Relaxed structures: C2/m AlWO4(20-1) on P4mm BaTiO3(110)

2 cells of AlWO4(20-1) on 3 of BaTiO3(110), with [010] along [1-10]; the film is strained by −1.5% and −3.9% in the plane and +1.2% along its normal. The learned potential PET-MAD placed the film on the substrate, for up to three pairs of terminations. DFT then relaxed up to 6 Å on each side of the interface, with the rest of the substrate held and the rest of the film rigid, and the same atoms of each slab alone.

The interface (28 Al, 21 Ba, 175 O, 21 Ti and 28 W atoms), relaxed in r2SCAN+rVV10:
273
Lattice="0 5.6231 0 -12.1137 0 0 0 0 57.6" pbc="T T F"
O -10.14 1.396 7.013
O -6.103 1.396 7.013
O -2.065 1.396 7.013
Ba -8.078 5.618 8.035
Ba -4.04 5.618 8.035
Ba -0.002 5.618 8.035
O -8.149 2.929 8.196
O -4.111 2.929 8.196
O -0.073 2.929 8.196
Ti -10.055 2.592 8.277
Ti -6.017 2.592 8.277
Ti -1.979 2.592 8.277
O -10.158 4.353 9.52
O -6.12 4.353 9.52
O -2.082 4.353 9.52
O -10.129 1.456 9.684
O -6.091 1.456 9.684
O -2.053 1.456 9.684
Ba -12.098 2.79 11.033
Ba -8.06 2.79 11.033
Ba -4.022 2.79 11.033
Ti -10.01 5.542 10.99
Ti -5.972 5.542 10.99
Ti -1.934 5.542 10.99
O -8.167 5.612 10.988
O -4.129 5.612 10.988
O -0.091 5.612 10.988
O -10.139 1.406 12.416
O -6.101 1.406 12.416
O -2.063 1.406 12.416
O -10.139 4.217 12.416
O -6.101 4.217 12.416
O -2.063 4.217 12.416
Ba -12.101 0 13.822
Ba -8.063 0 13.822
Ba -4.025 0 13.822
Ti -10.026 2.812 13.822
O -8.161 2.812 13.822
Ti -5.989 2.812 13.822
O -4.123 2.812 13.822
Ti -1.951 2.812 13.822
O -0.085 2.812 13.822
O -10.139 1.406 15.227
O -6.101 1.406 15.227
O -2.063 1.406 15.227
O -10.139 4.217 15.227
O -6.101 4.217 15.227
O -2.063 4.217 15.227
Ti -10.026 0 16.633
O -8.161 0 16.633
Ti -5.989 0 16.633
O -4.123 0 16.633
Ti -1.951 0 16.633
O -0.085 0 16.633
Ba -12.101 2.812 16.633
Ba -8.063 2.812 16.633
Ba -4.025 2.812 16.633
O -10.139 1.406 18.039
O -6.101 1.406 18.039
O -2.063 1.406 18.039
O -10.139 4.217 18.039
O -6.101 4.217 18.039
O -2.063 4.217 18.039
Ba -12.101 0 19.445
Ba -8.063 0 19.445
Ba -4.025 0 19.445
Ti -10.026 2.812 19.445
O -8.161 2.812 19.445
Ti -5.989 2.812 19.445
O -4.123 2.812 19.445
Ti -1.951 2.812 19.445
O -0.085 2.812 19.445
O -10.167 1.44 20.796
O -6.1 1.441 20.793
O -2.064 1.45 20.888
O -10.168 4.238 20.874
O -6.079 4.248 20.871
O -2.059 4.242 20.913
Ba -8.061 2.832 22.184
O -8.19 0.017 22.258
O -4.085 0.046 22.261
O -0.142 0.045 22.293
Ba -4.023 2.832 22.268
Ba -0.007 2.833 22.253
Ti -10.033 5.59 22.262
Ti -5.934 5.6 22.268
Ti -1.962 5.577 22.289
O -6.089 1.547 23.478
O -10.135 1.557 23.483
O -10.243 4.441 23.738
O -6.055 4.43 23.718
O -2.082 1.402 23.781
O -2.094 4.299 23.846
Ti -10.021 2.665 24.919
Ti -6.046 2.682 24.926
O -8.159 3.049 24.905
Ti -1.987 2.693 25.011
Ba -8.083 0.004 25.072
O -4.138 2.891 25.064
O -0.112 2.877 25.073
Ba -12.079 0.039 25.385
Ba -4.12 0.078 25.447
O -9.907 1.4 26.085
O -6.354 1.44 26.07
O -2.128 1.694 26.653
O -5.402 4.4 27.537
O -11.607 1.599 27.631
O -11.113 4.423 27.737
O -4.91 1.601 27.859
Al -2.13 1.63 28.448
O -3.244 0.104 28.808
O -9.312 0.225 28.91
O -9.315 2.978 28.903
O -3.244 3.086 28.918
W -5.121 0.085 29.035
O -7.041 0.192 28.96
O -0.998 0.183 28.966
W -11.212 0.327 29.026
W -11.224 2.893 28.991
O -7.037 3.005 29.007
O -0.993 3.049 28.985
W -5.115 3.12 28.996
Al -8.201 4.407 29.165
Al -8.15 1.603 29.307
Al -2.086 4.426 29.385
O -5.195 1.588 30.386
O -11.263 4.421 30.374
O -11.231 1.617 30.529
O -5.155 4.409 30.53
O -2.224 1.6 30.936
O -8.266 4.418 30.946
O -8.229 1.601 31.114
O -2.182 4.421 31.141
Al -5.225 1.602 32.263
Al -11.303 4.418 32.262
W -8.241 0.076 32.448
O -10.091 0.19 32.408
O -6.392 0.183 32.388
O -4.043 0.206 32.429
O -0.327 0.21 32.393
W -2.185 0.341 32.433
W -2.185 2.868 32.432
O -10.091 3.023 32.407
O -6.391 3.022 32.382
O -4.042 2.999 32.426
O -0.329 3.004 32.395
W -8.241 3.132 32.446
Al -11.258 1.607 32.49
Al -5.176 4.413 32.501
O -8.262 1.608 33.743
O -2.205 4.42 33.743
O -2.15 1.601 33.925
O -8.207 4.412 33.925
O -5.247 1.606 34.242
O -11.303 4.418 34.242
O -11.258 1.603 34.423
O -5.201 4.414 34.423
Al -8.288 1.609 35.629
Al -2.232 4.42 35.629
W -11.275 0.075 35.742
O -9.415 0.171 35.731
O -7.079 0.233 35.747
O -3.363 0.228 35.73
W -5.218 0.318 35.738
W -5.219 2.886 35.742
O -9.42 3.039 35.73
O -3.359 2.983 35.731
O -1.022 3.044 35.747
W -11.274 3.13 35.738
O -1.014 0.172 35.752
O -7.071 2.983 35.752
Al -2.148 1.604 35.851
Al -8.204 4.416 35.851
O -11.293 1.608 37.057
O -5.237 4.42 37.057
O -5.182 1.601 37.238
O -11.239 4.412 37.238
O -8.278 1.606 37.556
O -2.221 4.418 37.556
O -2.176 1.603 37.736
O -8.233 4.414 37.736
Al -11.32 1.609 38.942
Al -5.263 4.42 38.942
O -6.395 0.228 39.043
O -0.334 0.171 39.045
O -6.39 2.983 39.045
O -0.338 3.039 39.043
W -2.194 0.075 39.055
O -10.111 0.233 39.06
O -4.046 0.172 39.066
W -8.249 0.318 39.051
W -8.25 2.886 39.055
O -10.103 2.983 39.066
O -4.054 3.044 39.06
W -2.192 3.13 39.051
Al -5.179 1.604 39.164
Al -11.236 4.416 39.164
O -2.212 1.608 40.37
O -8.268 4.42 40.37
O -8.214 1.601 40.552
O -2.157 4.412 40.552
O -11.31 1.606 40.869
O -5.253 4.418 40.869
O -5.208 1.603 41.05
O -11.265 4.414 41.05
Al -2.238 1.609 42.255
Al -8.295 4.42 42.255
W -5.225 0.075 42.369
O -9.427 0.228 42.356
O -7.078 0.172 42.379
O -3.365 0.171 42.358
O -1.029 0.233 42.374
W -11.281 0.318 42.364
W -11.282 2.886 42.369
O -9.422 2.983 42.358
O -7.086 3.044 42.374
O -3.37 3.039 42.356
O -1.021 2.983 42.379
W -5.224 3.13 42.364
Al -8.211 1.604 42.477
Al -2.154 4.416 42.477
O -5.243 1.608 43.683
O -11.3 4.42 43.683
O -11.246 1.601 43.865
O -5.189 4.412 43.865
O -2.228 1.606 44.182
O -8.285 4.418 44.182
O -8.24 1.603 44.363
O -2.183 4.414 44.363
Al -5.271 1.605 45.603
Al -11.328 4.416 45.603
W -8.258 0.072 45.656
O -6.396 0.175 45.742
O -0.341 0.222 45.743
W -2.202 0.328 45.653
W -2.201 2.883 45.656
O -6.397 3.034 45.743
O -0.339 2.986 45.742
W -8.259 3.139 45.653
O -10.119 0.163 45.764
O -4.062 0.231 45.759
O -10.119 3.043 45.759
O -4.062 2.975 45.764
Al -11.246 1.604 45.866
Al -5.189 4.415 45.866
O -8.276 1.606 46.986
O -2.219 4.417 46.986
O -2.167 1.604 47.157
O -8.224 4.415 47.157
O -5.269 1.602 47.688
O -11.325 4.413 47.688
O -11.285 1.606 47.803
O -5.228 4.417 47.803
Al -8.308 1.606 48.753
Al -2.252 4.418 48.753
Al -2.183 1.605 48.919
Al -8.24 4.417 48.919
O -9.402 0.188 49.144
O -3.343 0.21 49.15
O -9.399 3.022 49.15
O -3.345 2.999 49.144
W -11.304 0.097 49.181
O -7.153 0.235 49.181
O -1.093 0.164 49.177
W -5.248 0.292 49.179
W -5.247 2.908 49.181
O -7.15 2.975 49.177
O -1.096 3.047 49.181
W -11.305 3.104 49.179
O -11.334 1.604 50.351
O -5.277 4.415 50.351
O -5.181 1.601 50.587
O -11.238 4.412 50.587

The strained slab of C2/m AlWO4(20-1) alone (28 Al, 112 O and 28 W atoms), relaxed in r2SCAN+rVV10:
168
Lattice="0 5.6231 0 -12.1137 0 0 0 0 38.4" pbc="T T F"
O -11.588 1.614 7.694
O -5.531 4.425 7.694
O -5.096 1.614 7.889
O -11.153 4.425 7.889
O -9.301 0.246 9.016
O -3.244 0.17 9.017
O -9.301 2.982 9.017
O -3.244 3.057 9.016
W -5.14 0.091 9.08
W -11.196 0.325 9.081
W -11.197 2.903 9.08
W -5.139 3.136 9.081
O -7.048 0.211 9.233
O -0.991 0.204 9.232
O -7.048 3.016 9.232
O -0.991 3.023 9.233
Al -2.146 1.614 9.312
Al -8.203 4.425 9.312
Al -8.155 1.614 9.499
Al -2.098 4.425 9.499
O -5.161 1.614 10.482
O -11.218 4.425 10.482
O -11.212 1.614 10.614
O -5.155 4.425 10.614
O -2.273 1.614 11.099
O -8.33 4.426 11.099
O -8.281 1.613 11.285
O -2.224 4.424 11.285
Al -5.256 1.614 12.347
Al -11.313 4.426 12.347
O -6.414 0.195 12.496
O -0.357 0.221 12.493
O -6.414 3.033 12.493
O -0.357 3.007 12.496
W -8.268 0.081 12.599
O -10.119 0.196 12.562
O -4.064 0.22 12.56
W -2.211 0.333 12.597
Al -11.268 1.614 12.602
W -2.211 2.893 12.599
O -10.12 3.032 12.56
O -4.063 3.008 12.562
W -8.268 3.144 12.597
Al -5.211 4.425 12.602
O -8.282 1.617 13.889
O -2.225 4.428 13.889
O -2.171 1.609 14.071
O -8.228 4.421 14.071
O -5.267 1.615 14.388
O -11.324 4.426 14.388
O -11.279 1.611 14.569
O -5.222 4.423 14.569
Al -8.309 1.618 15.775
Al -2.252 4.429 15.775
W -11.296 0.083 15.888
O -9.436 0.18 15.877
O -7.1 0.241 15.893
O -3.384 0.236 15.876
O -1.035 0.18 15.898
W -5.238 0.327 15.884
W -5.239 2.895 15.888
O -9.441 3.048 15.876
O -7.091 2.992 15.898
O -3.379 2.992 15.877
W -11.295 3.139 15.884
O -1.043 3.053 15.893
Al -2.168 1.613 15.997
Al -8.225 4.425 15.997
O -11.314 1.617 17.203
O -5.257 4.428 17.203
O -5.203 1.609 17.384
O -11.26 4.421 17.384
O -8.299 1.615 17.701
O -2.242 4.426 17.701
O -2.197 1.611 17.883
O -8.254 4.423 17.883
Al -11.341 1.618 19.088
Al -5.284 4.429 19.088
W -2.214 0.083 19.201
O -10.131 0.241 19.206
O -6.416 0.236 19.189
O -4.066 0.18 19.212
O -0.354 0.18 19.191
W -8.27 0.327 19.197
W -8.271 2.895 19.201
O -10.123 2.992 19.212
O -6.411 2.992 19.191
O -0.359 3.048 19.189
O -4.074 3.053 19.206
W -2.213 3.139 19.197
Al -5.2 1.613 19.31
Al -11.257 4.425 19.31
O -2.232 1.617 20.516
O -8.289 4.428 20.516
O -8.235 1.609 20.698
O -2.178 4.421 20.698
O -11.331 1.615 21.015
O -5.274 4.426 21.015
O -5.229 1.611 21.196
O -11.286 4.423 21.196
Al -2.259 1.618 22.401
Al -8.316 4.429 22.401
W -5.246 0.083 22.515
O -9.448 0.236 22.502
O -7.098 0.18 22.525
O -3.386 0.18 22.504
O -1.05 0.241 22.52
W -11.302 0.327 22.511
W -11.303 2.895 22.515
O -9.443 2.992 22.504
O -3.391 3.048 22.502
O -1.041 2.992 22.525
O -7.106 3.053 22.52
W -5.245 3.139 22.511
Al -8.232 1.613 22.624
Al -2.175 4.425 22.624
O -5.264 1.617 23.829
O -11.321 4.428 23.829
O -11.266 1.609 24.011
O -5.21 4.421 24.011
O -2.249 1.615 24.328
O -8.306 4.426 24.328
O -8.26 1.611 24.509
O -2.204 4.423 24.509
Al -5.292 1.613 25.749
Al -11.348 4.425 25.749
W -8.278 0.081 25.802
W -2.223 0.337 25.799
W -2.221 2.892 25.802
W -8.279 3.148 25.799
O -10.14 0.172 25.91
O -6.417 0.183 25.888
O -4.083 0.24 25.905
O -0.361 0.231 25.889
O -6.418 3.042 25.889
O -4.083 2.983 25.91
O -0.36 2.995 25.888
O -10.14 3.052 25.905
Al -11.267 1.612 26.012
Al -5.21 4.424 26.012
O -8.297 1.615 27.132
O -2.24 4.426 27.132
O -2.188 1.612 27.303
O -8.244 4.424 27.303
O -5.289 1.611 27.834
O -11.346 4.422 27.834
O -11.306 1.614 27.949
O -5.249 4.426 27.949
Al -8.329 1.615 28.899
Al -2.272 4.426 28.899
Al -2.204 1.614 29.065
Al -8.261 4.425 29.065
W -11.324 0.105 29.327
O -9.422 0.196 29.29
O -7.174 0.244 29.327
O -3.363 0.219 29.296
O -1.114 0.172 29.323
W -5.269 0.301 29.325
W -5.267 2.917 29.327
O -9.42 3.031 29.296
O -7.171 2.984 29.323
O -3.365 3.008 29.29
W -11.326 3.112 29.325
O -1.117 3.055 29.327
O -11.354 1.612 30.497
O -5.297 4.424 30.497
O -5.202 1.609 30.733
O -11.259 4.421 30.733
